Relaxed structures: F-43m YNiSb(100) on Fd-3m Ge(100)

4 cells of YNiSb(100) on 5 of Ge(100), with [01-1] along [01-3]; the film is strained by +0.2% and +0.2% in the plane and +0.1% along its normal. The learned potential PET-MAD placed the film on the substrate, for up to three pairs of terminations. DFT then relaxed up to 6 Å on each side of the interface, with the rest of the substrate held and the rest of the film rigid, and the same atoms of each slab alone.

The strained slab of F-43m YNiSb(100) alone (28 Ni, 28 Sb and 28 Y atoms), relaxed in r2SCAN+rVV10:
84
Lattice="4.0008 8.0016 0 -8.0016 4.0008 0 0 0 34.56" pbc="T T F"
Ni 0.074 2.005 6.722
Ni -1.926 8.007 6.722
Y -2.016 3.051 7.835
Sb 1.07 4 7.795
Y -5.839 4.963 7.835
Sb -2.924 6.013 7.795
Y 0.162 6.963 7.835
Sb 3.077 8.013 7.795
Y -4.017 9.052 7.835
Sb -0.93 10.002 7.795
Ni -0.926 5.006 9.425
Ni -4.926 7.007 9.424
Ni 1.075 9.007 9.424
Ni -2.926 11.007 9.425
Sb -1.935 3.01 10.967
Y 1.07 3.996 10.969
Sb -5.918 5.002 10.967
Y -2.921 6.017 10.969
Sb 0.084 7.002 10.967
Y 3.08 8.017 10.969
Sb -3.935 9.012 10.967
Y -0.93 9.997 10.969
Ni 0.076 2.005 12.541
Ni -3.925 4.005 12.541
Ni 2.076 6.006 12.541
Ni -1.925 8.006 12.541
Y -1.925 3.005 14.121
Sb 1.076 4.005 14.121
Y -5.926 5.006 14.121
Sb -2.925 6.006 14.121
Y 0.076 7.006 14.121
Sb 3.076 8.006 14.121
Y -3.925 9.007 14.121
Sb -0.925 10.007 14.121
Ni -0.925 5.006 15.7
Ni -4.925 7.006 15.7
Ni 1.076 9.006 15.7
Ni -2.925 11.007 15.7
Sb -1.925 3.005 17.279
Y 1.076 4.005 17.279
Sb -5.926 5.006 17.279
Y -2.925 6.006 17.279
Sb 0.076 7.006 17.279
Y 3.076 8.006 17.279
Sb -3.925 9.007 17.279
Y -0.925 10.007 17.279
Ni 0.076 2.005 18.858
Ni -3.925 4.005 18.858
Ni 2.076 6.006 18.858
Ni -1.925 8.006 18.858
Y -1.925 3.005 20.438
Sb 1.076 4.005 20.438
Y -5.926 5.006 20.438
Sb -2.925 6.006 20.438
Y 0.076 7.006 20.438
Sb 3.076 8.006 20.438
Y -3.925 9.007 20.438
Sb -0.925 10.007 20.438
Ni -0.925 5.006 22.017
Ni -4.925 7.006 22.017
Ni 1.076 9.006 22.017
Ni -2.925 11.007 22.017
Sb -1.919 3.014 23.579
Y 1.084 4.004 23.58
Sb -5.925 5 23.579
Y -2.927 6.011 23.58
Sb 0.076 7 23.579
Y 3.075 8.012 23.58
Sb -3.919 9.015 23.579
Y -0.917 10.005 23.58
Ni 0.079 2.008 25.14
Ni -3.921 4.009 25.138
Ni 2.08 6.009 25.138
Ni -1.921 8.009 25.14
Y -1.88 3.087 26.708
Y -5.958 4.934 26.712
Y 0.044 6.934 26.712
Y -3.88 9.089 26.708
Sb 1.09 4.007 26.756
Sb -2.929 6.015 26.757
Sb 3.073 8.016 26.757
Sb -0.911 10.008 26.756
Ni -4.922 7.008 27.878
Ni 1.079 9.009 27.878
